Relaxed structures: Fm-3m NaCl(110) on R-3c Ga2O3(01-12)

4 cells of NaCl(110) on 3 of Ga2O3(01-12), with [001] along [01-1-1]; the film is strained by −4.2% and −4.8% in the plane and +4.0% along its normal. The learned potential PET-MAD placed the film on the substrate, for up to three pairs of terminations. DFT then relaxed up to 6 Å on each side of the interface, with the rest of the substrate held and the rest of the film rigid, and the same atoms of each slab alone.

The interface (40 Cl, 60 Ga, 40 Na and 90 O atoms), relaxed in r2SCAN+rVV10:
230
Lattice="0 5.3197 0 -14.9564 0 0 0 0 51.2" pbc="T T F"
O -13.194 0.865 6.834
O -8.208 0.865 6.834
O -3.223 0.865 6.834
O -14.223 3.525 6.835
O -9.237 3.525 6.835
O -4.252 3.525 6.835
Ga -12.637 2.64 7.26
Ga -7.651 2.64 7.26
Ga -2.666 2.64 7.26
Ga -14.779 5.299 7.259
Ga -9.793 5.299 7.259
Ga -4.808 5.299 7.259
O -10.928 1.434 7.824
O -5.942 1.434 7.824
O -0.957 1.434 7.824
O -11.503 4.095 7.823
O -6.517 4.095 7.823
O -1.532 4.095 7.823
Ga -12.418 0.275 8.635
Ga -7.432 0.275 8.635
Ga -2.447 0.275 8.635
Ga -10.014 2.933 8.635
Ga -5.028 2.933 8.635
Ga -0.043 2.933 8.635
O -13.243 2.186 9.067
O -8.258 2.186 9.067
O -3.272 2.186 9.067
O -14.172 4.846 9.066
O -9.186 4.846 9.066
O -4.201 4.846 9.066
O -11.696 0.429 10.42
O -6.71 0.429 10.42
O -1.725 0.429 10.42
O -10.737 3.087 10.42
O -5.751 3.087 10.42
O -0.766 3.087 10.42
Ga -12.466 2.326 10.792
Ga -7.48 2.326 10.792
Ga -2.495 2.326 10.792
Ga -14.954 4.985 10.79
Ga -9.968 4.985 10.79
Ga -4.983 4.985 10.79
O -13.976 1.133 11.548
O -8.991 1.133 11.548
O -4.005 1.133 11.548
O -13.444 3.793 11.548
O -8.458 3.793 11.548
O -3.473 3.793 11.548
Ga -9.971 2.605 12.313
Ga -4.986 2.605 12.313
Ga 0 2.605 12.313
Ga -12.464 5.265 12.313
Ga -7.478 5.265 12.313
Ga -2.493 5.265 12.313
O -11.707 1.842 12.65
O -6.722 1.842 12.65
O -1.736 1.842 12.65
O -10.727 4.502 12.65
O -5.742 4.502 12.65
O -0.756 4.502 12.65
O -13.22 0.101 14.078
O -8.235 0.101 14.078
O -3.249 0.101 14.078
O -14.2 2.76 14.078
O -9.215 2.76 14.078
O -4.229 2.76 14.078
Ga -12.464 1.997 14.415
Ga -7.478 1.997 14.415
Ga -2.493 1.997 14.415
Ga -9.971 4.657 14.415
Ga -4.986 4.657 14.415
Ga 0 4.657 14.415
O -10.951 0.809 15.179
O -5.966 0.809 15.179
O -0.98 0.809 15.179
O -11.484 3.469 15.179
O -6.498 3.469 15.179
O -1.513 3.469 15.179
Ga -9.971 2.281 15.944
Ga -4.986 2.281 15.944
Ga 0 2.281 15.944
Ga -12.464 4.941 15.944
Ga -7.478 4.941 15.944
Ga -2.493 4.941 15.944
O -13.22 1.518 16.281
O -8.235 1.518 16.281
O -3.249 1.518 16.281
O -14.2 4.178 16.281
O -9.215 4.178 16.281
O -4.229 4.178 16.281
O -10.727 2.437 17.709
O -5.742 2.437 17.709
O -0.756 2.437 17.709
O -11.707 5.097 17.709
O -6.722 5.097 17.709
O -1.736 5.097 17.709
Ga -12.464 1.674 18.046
Ga -7.478 1.674 18.046
Ga -2.493 1.674 18.046
Ga -9.971 4.333 18.046
Ga -4.986 4.333 18.046
Ga 0 4.333 18.046
O -13.973 0.478 18.788
O -8.993 0.484 18.786
O -4.003 0.48 18.788
O -13.443 3.145 18.79
O -8.461 3.142 18.791
O -3.469 3.144 18.786
Ga -14.953 1.946 19.541
Ga -4.992 1.946 19.535
Ga -7.475 4.604 19.549
Ga -9.98 1.945 19.556
Ga -12.47 4.611 19.575
Ga -2.492 4.604 19.559
O -11.705 1.187 19.939
O -6.72 1.195 19.918
O -1.722 1.183 19.921
O -0.762 3.848 19.934
O -10.74 3.854 19.938
O -5.736 3.853 19.925
O -4.195 2.067 21.244
O -14.167 2.067 21.251
O -9.247 2.071 21.293
O -8.239 4.747 21.269
O -3.235 4.746 21.309
O -13.239 4.754 21.314
Ga -12.421 1.336 21.727
Ga -7.507 1.348 21.672
Ga -2.473 1.305 21.693
Ga -9.994 4.01 21.709
Ga -4.97 4.007 21.69
Ga -0.044 4.024 21.705
O -5.944 0.143 22.495
O -1.007 0.161 22.54
O -6.501 2.787 22.48
O -1.554 2.792 22.508
O -10.969 0.147 22.569
O -11.505 2.827 22.567
Ga -14.851 1.665 23.003
Ga -4.862 1.65 23.006
Ga -7.525 4.322 23.095
Ga -9.874 1.663 23.184
Ga -12.646 4.305 23.185
Ga -2.627 4.281 23.234
O -9.157 3.468 23.43
O -13.282 0.798 23.541
O -8.204 0.79 23.46
O -3.296 0.775 23.546
O -14.269 3.424 23.454
O -4.261 3.404 23.469
Na -9.871 4.293 25.296
Na -7.455 1.505 25.473
Cl -10.266 1.559 25.51
Na -2.545 1.425 25.597
Cl -6.875 4.132 25.643
Cl -2.008 4.066 25.622
Na -13.006 1.45 25.752
Cl -12.509 4.109 25.819
Cl -4.232 1.424 27.747
Cl -0.37 1.425 27.654
Na -4.166 4.083 27.669
Na -0.306 4.086 27.79
Cl -7.927 1.414 28.143
Na -7.804 4.073 28.215
Cl -11.75 1.39 28.329
Na -11.692 4.047 28.328
Na -2.317 1.42 29.838
Cl -2.292 4.08 29.86
Na -5.974 1.413 30.004
Cl -5.92 4.074 30.03
Na -13.66 1.407 30.07
Na -9.785 1.408 30.107
Cl -13.643 4.066 30.086
Cl -9.738 4.068 30.11
Cl -11.659 1.412 32.095
Cl -7.92 1.412 32.095
Cl -4.181 1.412 32.095
Cl -0.441 1.412 32.095
Na -11.659 4.072 32.095
Na -7.92 4.072 32.095
Na -4.181 4.072 32.095
Na -0.441 4.072 32.095
Na -13.528 1.412 34.136
Na -9.789 1.412 34.136
Na -6.05 1.412 34.136
Na -2.311 1.412 34.136
Cl -13.528 4.072 34.136
Cl -9.789 4.072 34.136
Cl -6.05 4.072 34.136
Cl -2.311 4.072 34.136
Cl -11.659 1.412 36.177
Cl -7.92 1.412 36.177
Cl -4.181 1.412 36.177
Cl -0.441 1.412 36.177
Na -11.659 4.072 36.177
Na -7.92 4.072 36.177
Na -4.181 4.072 36.177
Na -0.441 4.072 36.177
Na -13.528 1.412 38.218
Na -9.789 1.412 38.218
Na -6.05 1.412 38.218
Na -2.311 1.412 38.218
Cl -13.528 4.072 38.218
Cl -9.789 4.072 38.218
Cl -6.05 4.072 38.218
Cl -2.311 4.072 38.218
Na -11.662 4.071 40.221
Na -7.923 4.071 40.221
Na -4.184 4.071 40.221
Na -0.445 4.071 40.221
Cl -11.656 1.411 40.279
Cl -7.917 1.411 40.279
Cl -4.178 1.411 40.279
Cl -0.439 1.411 40.279
Cl -13.531 4.07 42.254
Cl -9.792 4.07 42.254
Cl -6.053 4.07 42.254
Cl -2.313 4.07 42.254
Na -13.522 1.41 42.367
Na -9.783 1.41 42.367
Na -6.044 1.41 42.367
Na -2.305 1.41 42.367
Na -11.665 4.07 44.167
Na -7.926 4.07 44.167
Na -4.187 4.07 44.167
Na -0.447 4.07 44.167
Cl -11.654 1.409 44.384
Cl -7.915 1.409 44.384
Cl -4.175 1.409 44.384
Cl -0.436 1.409 44.384

The strained slab of Fm-3m NaCl(110) alone (40 Cl and 40 Na atoms), relaxed in r2SCAN+rVV10:
80
Lattice="0 5.3197 0 -14.9564 0 0 0 0 33.6" pbc="T T F"
Cl -11.574 1.406 6.585
Na -11.578 4.065 6.771
Na -13.412 1.41 8.634
Cl -13.546 4.069 8.577
Cl -9.611 4.069 8.598
Cl -2.501 4.064 8.557
Na -9.731 1.411 8.653
Na -2.475 1.405 8.742
Na -0.502 4.068 10.543
Cl -0.447 1.408 10.568
Na -11.642 4.073 10.6
Cl -11.624 1.412 10.655
Cl -7.883 1.409 10.65
Cl -4.237 1.408 10.709
Na -7.966 4.071 10.735
Na -4.126 4.069 10.716
Cl -13.545 4.07 12.64
Na -13.535 1.411 12.679
Na -9.766 1.411 12.687
Na -6.067 1.411 12.694
Na -2.315 1.41 12.675
Cl -9.815 4.07 12.707
Cl -6.05 4.07 12.687
Cl -2.281 4.068 12.694
Cl -11.661 1.41 14.726
Cl -7.921 1.41 14.726
Cl -4.182 1.41 14.726
Cl -0.443 1.41 14.726
Na -11.661 4.07 14.726
Na -7.921 4.07 14.726
Na -4.182 4.07 14.726
Na -0.443 4.07 14.726
Na -13.53 1.41 16.767
Na -9.791 1.41 16.767
Na -6.052 1.41 16.767
Na -2.313 1.41 16.767
Cl -13.53 4.07 16.767
Cl -9.791 4.07 16.767
Cl -6.052 4.07 16.767
Cl -2.313 4.07 16.767
Cl -11.661 1.41 18.808
Cl -7.921 1.41 18.808
Cl -4.182 1.41 18.808
Cl -0.443 1.41 18.808
Na -11.661 4.07 18.808
Na -7.921 4.07 18.808
Na -4.182 4.07 18.808
Na -0.443 4.07 18.808
Na -13.53 1.41 20.849
Na -9.791 1.41 20.849
Na -6.052 1.41 20.849
Na -2.313 1.41 20.849
Cl -13.53 4.07 20.849
Cl -9.791 4.07 20.849
Cl -6.052 4.07 20.849
Cl -2.313 4.07 20.849
Cl -11.658 1.409 22.91
Cl -7.919 1.409 22.91
Cl -4.18 1.409 22.91
Cl -0.441 1.409 22.91
Na -11.664 4.07 22.852
Na -7.925 4.07 22.852
Na -4.185 4.07 22.852
Na -0.446 4.07 22.852
Cl -13.533 4.068 24.885
Cl -9.793 4.068 24.885
Cl -6.054 4.068 24.885
Cl -2.315 4.068 24.885
Na -13.524 1.408 24.998
Na -9.785 1.408 24.998
Na -6.046 1.408 24.998
Na -2.307 1.408 24.998
Na -11.667 4.068 26.799
Na -7.927 4.068 26.799
Na -4.188 4.068 26.799
Na -0.449 4.068 26.799
Cl -11.655 1.407 27.015
Cl -7.916 1.407 27.015
Cl -4.177 1.407 27.015
Cl -0.438 1.407 27.015
